Relaxed structures: R-3m NaYS2(10-14) on Cmc21 SrBi2Ta2O9(100)

2 cells of NaYS2(10-14) on 2 of SrBi2Ta2O9(100), with [1-210] along [01-1]; the film is strained by −1.3% and −2.2% in the plane and +1.1% along its normal. The learned potential PET-MAD placed the film on the substrate, for up to three pairs of terminations. DFT then relaxed up to 6 Å on each side of the interface, with the rest of the substrate held and the rest of the film rigid, and the same atoms of each slab alone.

The interface (16 Bi, 14 Na, 72 O, 28 S, 8 Sr, 16 Ta and 14 Y atoms), relaxed in r2SCAN+rVV10:
168
Lattice="5.518 5.5331 0 -5.518 5.5331 0 0 0 57.6" pbc="T T F"
O -1.363 5.213 6.652
O 4.155 5.213 6.652
O -4.125 5.875 6.652
O 1.394 5.875 6.652
Bi -0.221 0.95 7.762
Bi -2.981 4.596 7.75
Bi 2.537 4.596 7.75
Bi -0.221 6.483 7.762
O 0.115 4.758 9.063
O -2.646 6.312 9.063
O 2.872 6.312 9.063
O 0.115 10.291 9.063
O -1.224 2.709 10.802
O 1.533 2.82 10.808
O -1.224 8.242 10.802
O 1.533 8.353 10.808
Ta 0.074 4.178 10.863
Ta -2.684 6.886 10.864
Ta 2.834 6.886 10.864
Ta 0.074 9.712 10.863
O -1.313 5.49 11.324
O 4.205 5.49 11.324
O -4.073 5.575 11.322
O 1.445 5.575 11.322
Sr 0.033 1.392 12.94
O 0.132 3.922 12.94
Sr -2.725 4.141 12.94
Sr 2.792 4.141 12.94
Sr 0.034 6.925 12.94
O -2.627 7.144 12.94
O 2.891 7.144 12.94
O 0.132 9.455 12.94
O -1.349 5.449 14.653
O 4.169 5.449 14.653
O -4.108 5.617 14.653
O 1.41 5.617 14.653
O -1.154 2.648 15.041
O 1.605 2.885 15.041
Ta 0.073 4.16 15.042
Ta -2.685 6.906 15.042
Ta 2.832 6.906 15.042
O -1.154 8.182 15.041
O 1.605 8.418 15.041
Ta 0.073 9.693 15.042
O 0.152 4.501 16.89
O -2.607 6.566 16.89
O 2.911 6.565 16.89
O 0.152 10.034 16.89
Bi -0.213 1.216 17.884
Bi -2.972 4.317 17.884
Bi 2.546 4.317 17.884
Bi -0.213 6.749 17.884
O -1.463 2.712 19.096
O 1.296 2.821 19.096
O -1.463 8.245 19.096
O 1.296 8.354 19.096
O -1.463 5.478 19.161
O 4.055 5.479 19.161
O -4.222 5.588 19.161
O 1.296 5.588 19.161
Bi -0.213 3.983 20.373
Bi -2.972 7.083 20.373
Bi 2.546 7.083 20.373
Bi -0.213 9.516 20.373
O 0.152 1.734 21.367
O -2.607 3.799 21.367
O 2.911 3.799 21.367
O 0.152 7.267 21.367
Ta 0.074 1.393 23.216
Ta -2.685 4.14 23.216
Ta 2.833 4.14 23.216
O -1.154 5.415 23.216
O 4.364 5.415 23.216
O -3.913 5.651 23.216
O 1.605 5.651 23.216
Ta 0.073 6.926 23.216
O -1.349 2.682 23.605
O 1.41 2.851 23.605
O -1.349 8.215 23.605
O 1.41 8.384 23.605
O 0.132 1.156 25.317
Sr 0.033 4.158 25.317
O -2.627 4.377 25.317
O 2.891 4.378 25.317
O 0.132 6.689 25.317
Sr -2.725 6.908 25.317
Sr 2.792 6.908 25.317
Sr 0.034 9.691 25.317
O -1.306 2.722 26.967
O 1.445 2.82 26.958
O -1.326 8.259 26.963
O 1.441 8.333 27.003
Ta 0.092 1.389 27.368
Ta -2.676 4.112 27.39
Ta 2.826 4.135 27.442
O -1.233 5.46 27.423
O 4.292 5.502 27.392
O -3.976 5.567 27.434
Ta 0.04 6.937 27.399
O 1.525 5.615 27.466
O 0.2 1.855 29.203
O -2.584 3.562 29.238
O 2.925 3.75 29.241
O 0.002 7.397 29.241
Bi 2.318 7.304 30.269
Bi -0.208 3.43 30.58
Bi -1.062 8.57 30.823
Bi -3.758 6.229 31.119
O -1.386 1.893 31.378
O 1.522 2.724 31.544
O -1.658 6.57 31.475
O 1.242 8.615 31.515
Na 4.229 6.307 33.558
S -4.028 6.017 33.688
Y -1.26 6.251 33.733
Y 1.517 8.829 33.685
S -1.189 8.956 33.71
Na 1.548 3.361 33.79
S -1.276 3.583 33.85
S 1.444 6.144 33.784
S -1.232 6.187 36.491
S 1.542 8.9 36.479
Y -1.277 3.463 36.582
Y 1.494 6.198 36.577
Na -1.256 8.997 36.588
S 1.442 3.48 36.682
Na -4.038 6.181 36.659
S 4.202 6.276 36.658
S -1.248 3.426 39.331
S 1.51 6.192 39.331
Y 1.461 3.472 39.423
Na -1.297 6.239 39.422
Y 4.22 6.239 39.423
Na 1.462 9.006 39.422
S -4.104 6.287 39.514
S -1.345 9.054 39.514
S 1.485 3.451 42.173
S 4.244 6.218 42.173
Na -1.323 3.499 42.264
Y -4.083 6.264 42.264
Na 1.436 6.265 42.264
Y -1.324 9.031 42.264
S -1.371 6.313 42.355
S 1.388 9.079 42.355
S -4.059 6.244 45.014
S -1.3 9.01 45.014
Na 1.411 3.524 45.106
Y -1.35 6.29 45.106
Na 4.17 6.291 45.106
Y 1.409 9.056 45.106
S -1.396 3.572 45.197
S 1.363 6.339 45.197
S -1.332 6.272 47.853
S 1.427 9.039 47.853
Y -1.392 3.567 47.96
S 1.339 3.601 47.983
Na -4.125 6.311 47.972
Y 1.367 6.334 47.96
S 4.098 6.368 47.983
Na -1.366 9.077 47.972
Y 1.431 3.504 50.632
Y 4.19 6.271 50.632
S -1.307 3.481 50.698
S 1.452 6.248 50.698
Na -1.411 6.356 50.792
Na 1.348 9.122 50.792
S -4.219 6.409 50.943
S -1.46 9.175 50.943

The strained slab of R-3m NaYS2(10-14) alone (14 Na, 28 S and 14 Y atoms), relaxed in r2SCAN+rVV10:
56
Lattice="5.518 5.5331 0 -5.518 5.5331 0 0 0 30.72" pbc="T T F"
S -3.954 6.126 6.684
S -1.195 8.892 6.684
Na 1.517 3.411 6.829
Na 4.276 6.178 6.829
S -1.348 3.521 6.919
S 1.411 6.288 6.919
Y -1.329 6.262 6.994
Y 1.43 9.029 6.994
S -1.232 6.165 9.641
S 1.527 8.931 9.641
Y -1.26 3.43 9.658
Na -4.046 6.223 9.652
Y 1.499 6.196 9.658
Na -1.287 8.989 9.652
S 1.438 3.495 9.768
S 4.197 6.261 9.768
S -1.256 3.428 12.425
S 1.503 6.195 12.425
Y 1.453 3.475 12.516
Na -1.304 6.242 12.516
Y 4.212 6.241 12.516
Na 1.454 9.009 12.516
S -4.112 6.29 12.607
S -1.353 9.057 12.607
S 1.478 3.454 15.266
S 4.237 6.221 15.266
Na -1.33 3.501 15.357
Y -4.09 6.267 15.358
S -1.378 6.316 15.449
Na 1.429 6.268 15.357
Y -1.331 9.034 15.358
S 1.381 9.082 15.449
S -4.066 6.246 18.108
S -1.307 9.013 18.108
Na 1.403 3.527 18.199
Y -1.357 6.293 18.2
Na 4.162 6.293 18.199
Y 1.402 9.059 18.2
S -1.404 3.575 18.29
S 1.355 6.341 18.29
S -1.339 6.275 20.947
S 1.42 9.042 20.947
Y -1.399 3.57 21.054
S 1.332 3.604 21.077
Na -4.133 6.313 21.066
Y 1.359 6.337 21.054
S 4.091 6.37 21.077
Na -1.373 9.08 21.066
Y 1.424 3.507 23.725
Y 4.183 6.273 23.725
S -1.314 3.484 23.792
S 1.445 6.25 23.792
Na -1.418 6.358 23.886
Na 1.341 9.125 23.886
S -4.227 6.411 24.037
S -1.468 9.178 24.037
